Relaxed surfaces of CoTiN2 (I-42d)

Miller indices refer to the conventional cell with roughly a = 4.5 Å, c = 8.9 Å. A slab's termination, or an adsorbate's site, needn't be the most stable one. Unless it was free, the lattice is the bulk crystal's, which may come from another functional.

A (112) slab (8 Co, 16 N and 8 Ti atoms, net moment 0.2 μB), relaxed in r2SCAN with the first 16 atoms held:
32
Lattice="5.547 0 0 0 6.338 0 0 0 23.176" pbc="T T F"
N 4.629 1.612 9.951
N 1.823 3.197 9.997
N 4.597 4.726 9.997
N 1.855 6.31 9.951
Co 0 0 10.624
Co 2.774 1.584 10.624
Ti 0 3.169 10.624
Ti 2.774 4.753 10.624
N 0.013 0.028 12.598
N 2.786 1.557 12.598
N 0.045 3.141 12.552
N 2.818 4.781 12.552
Ti 3.737 0 13.225
Ti 0.963 1.584 13.225
Co 3.737 3.169 13.225
Co 0.963 4.753 13.225
N 3.685 0.013 7.562
N 0.916 1.575 7.572
N 3.608 3.27 7.581
N 0.808 4.658 7.589
Ti 4.617 1.605 7.97
Co 1.849 3.247 8.003
Co 4.592 4.728 8.005
Ti 1.819 6.325 7.974
N 1.041 1.632 15.226
N 3.796 6.206 15.238
N 4.041 3.074 15.291
N 1.253 4.717 15.399
Ti 4.922 4.712 15.45
Co 1.961 0.084 15.489
Co 4.788 1.386 15.511
Ti 2.176 3.099 15.55

A (110) slab (8 Co, 16 N and 8 Ti atoms), relaxed in r2SCAN:
32
Lattice="5.547 0 0 -1.9262 5.2019 0 0 0 25.8474" pbc="T T F"
Ti 2.748 0.025 7.378
N 2.761 1.856 7.415
N -0.904 4.558 7.436
Co 4.325 2.699 7.776
Co 1.858 2.574 8.945
N 1.808 4.56 8.867
Ti -1.902 5.199 8.934
N 0.006 1.94 9.012
N -1.004 4.537 10.518
Co 0.859 5.193 10.512
N 2.767 1.961 10.601
Ti -0.965 2.608 10.564
Co 0.001 0.003 12.127
N -0.004 1.973 12.115
Ti 1.816 2.602 12.144
N 1.767 4.53 12.136
Ti 2.779 0.001 13.703
N 2.731 1.929 13.71
Co -0.962 2.604 13.719
N -0.967 4.574 13.731
N 1.805 4.562 15.245
Ti -0.002 0.007 15.282
N -0.041 1.936 15.328
Co 1.822 2.592 15.334
N -0.957 4.54 16.834
Ti -0.938 2.597 16.912
Co 0.896 5.175 16.9
N 2.772 1.959 16.979
Co 5.289 0.099 18.069
N 0.06 1.957 18.41
N 1.799 4.457 18.43
Ti 1.786 2.626 18.468

A (111) slab (14 Co, 28 N and 14 Ti atoms, net moment 0.8 μB), relaxed in r2SCAN with the first 21 atoms held:
56
Lattice="6.338 0 0 -3.169 9.6411 0 0 0 24.8275" pbc="T T F"
N 0.028 1.605 10.343
Ti 1.584 2.671 10.743
Co 4.753 2.671 10.743
N -1.557 8.557 11.144
N 1.557 8.575 11.091
Co 0 0 11.492
Ti 3.169 0 11.492
N 3.197 5.905 11.839
N -0.028 5.886 11.892
Ti -1.584 6.97 12.24
Co 1.584 6.97 12.24
N 1.557 3.234 12.588
N 4.781 3.216 12.64
Ti 0 4.3 12.988
Co 3.169 4.3 12.988
N 3.197 0.563 13.336
N -0.028 0.545 13.389
Co 1.584 1.629 13.736
Ti 4.753 1.629 13.736
N -1.612 7.534 14.084
N 1.612 7.515 14.137
N -0.039 2.723 7.515
N 3.263 2.645 7.575
Ti 4.771 3.702 7.765
Co 1.671 3.313 8.055
N 4.784 0.009 8.269
N -1.509 9.622 8.328
Ti 0.009 1.025 8.466
Co 3.143 0.997 8.483
N -0.062 6.965 9.001
N 3.171 6.97 8.994
Co -1.505 8.033 9.203
Ti 1.583 8.003 9.192
N 4.747 4.294 9.566
N 1.562 4.3 9.67
Co -0.026 5.426 9.978
Ti 3.165 5.388 9.961
N 3.144 1.599 10.439
Ti 3.168 8.595 14.47
Co -0.049 8.581 14.56
N 0.027 4.87 14.842
N 3.249 4.86 14.883
Ti 1.624 5.928 15.219
Co -1.479 6.002 15.287
Co 0.109 3.14 15.58
N 4.758 2.265 15.658
N 1.782 2.362 15.765
Ti 3.317 3.417 16.036
Ti 1.7 0.49 16.254
Co 4.795 0.476 16.367
N 3.257 9.153 16.408
N 0.064 9.142 16.629
Co 3.206 7.333 17.016
N 1.575 6.385 17.062
N -1.629 6.358 17.161
Ti -0.035 7.309 17.254

A (102) slab (14 Co, 28 N and 14 Ti atoms), relaxed in r2SCAN:
56
Lattice="4.4816 0 0 0 12.7769 0 0 0 24.3378" pbc="T T F"
N 1.305 12.726 7.342
Ti 2.235 1.573 7.433
N 1.243 6.423 7.445
Ti 2.3 11.12 7.36
N 1.2 3.089 7.459
N 1.144 9.728 7.469
Co 1.924 8.08 7.736
Co 1.979 4.829 7.757
N 3.388 1.603 8.919
Ti 0.012 6.412 8.905
Co 0.078 12.771 8.936
Ti 0.031 3.194 8.972
N 3.415 4.771 8.983
N 3.358 7.991 9.019
Co 0.01 9.602 8.994
N 3.336 11.214 8.954
N 1.093 6.435 10.53
N 1.129 0 10.588
Co 2.243 1.618 10.556
N 1.084 3.208 10.591
Co 2.221 4.826 10.588
Ti 2.216 8.008 10.574
N 1.155 9.628 10.603
Ti 2.249 11.202 10.56
N 3.359 11.266 12.134
Ti 4.48 0.048 12.16
N 3.391 1.647 12.168
Ti 4.48 3.246 12.177
N 3.359 4.804 12.203
Co 4.472 6.442 12.15
N 3.312 8.035 12.168
Co 4.472 9.628 12.187
N 1.084 0.086 13.746
N 1.129 3.294 13.749
N 1.155 6.442 13.734
Co 2.221 11.245 13.749
Co 2.243 1.676 13.78
Ti 2.249 4.869 13.777
Ti 2.216 8.062 13.763
N 1.093 9.635 13.807
Co 0.01 6.469 15.343
N 3.358 8.079 15.318
Ti 0.031 0.1 15.365
N 3.388 1.69 15.418
Co 0.077 3.3 15.401
N 3.336 4.856 15.383
Ti 0.012 9.659 15.432
N 3.415 11.299 15.353
Co 1.924 7.99 16.601
Co 1.979 11.242 16.579
N 1.199 0.204 16.877
Ti 2.235 1.721 16.903
N 1.144 6.342 16.868
N 1.242 9.647 16.892
N 1.305 3.344 16.994
Ti 2.3 4.951 16.977

A (213) slab (14 Co, 28 N and 14 Ti atoms, net moment 0.1 μB), relaxed in r2SCAN with the first 20 atoms held:
56
Lattice="5.547 0 0 1.8104 9.8563 0 0 0 26.2131" pbc="T T F"
N 3.75 1.876 11.157
Co 4.7 0.156 11.337
N 0.976 3.351 11.561
Ti 1.926 1.684 11.755
N 3.782 4.891 11.935
Ti 4.7 3.212 12.173
N 6.555 6.474 12.367
Co 1.926 4.741 12.591
N 3.75 7.99 12.83
Co 4.7 6.269 13.009
N 6.523 9.464 13.233
Ti 1.926 7.797 13.428
N 1.971 1.148 13.607
Ti 4.7 9.326 13.846
N 4.745 2.731 14.04
Co 5.663 0.998 14.264
N 1.939 4.247 14.502
Co 2.889 2.526 14.682
N 4.713 5.721 14.906
Ti 5.663 4.054 15.1
N 4.586 7.813 7.387
Co 5.262 6.302 7.896
N 1.832 9.382 7.943
Co 2.974 7.967 8.153
N 2.837 1.02 8.387
Ti 5.535 9.223 8.358
Ti 1.001 0.905 8.785
N 5.532 2.598 8.81
N 2.766 3.982 9.189
Co 3.791 2.469 9.252
N 5.596 5.529 9.51
Co 1.01 3.81 9.628
N 2.782 7.093 9.901
Ti 3.695 5.395 10.05
N 5.595 8.639 10.271
Ti 6.506 6.97 10.488
N 0.992 0.386 10.703
Co 3.742 8.526 10.919
N 1.962 7.29 15.289
Ti 2.888 5.617 15.498
N 4.767 8.862 15.738
N 5.609 0.61 16.043
Co 5.637 7.109 15.992
Co 2.877 8.74 16.276
Ti 3.802 0.397 16.818
N 2.657 1.94 16.778
N 5.646 3.463 17.053
Co 3.705 3.452 17.201
Ti 0.73 1.64 17.42
N 2.977 5.18 17.436
Co 1.066 5.061 17.654
Ti 4.129 6.684 18.017
N 6.028 6.809 18.084
N 3.339 8.338 18.25
N 4.854 0.443 18.452
Ti 7.088 8.458 18.605
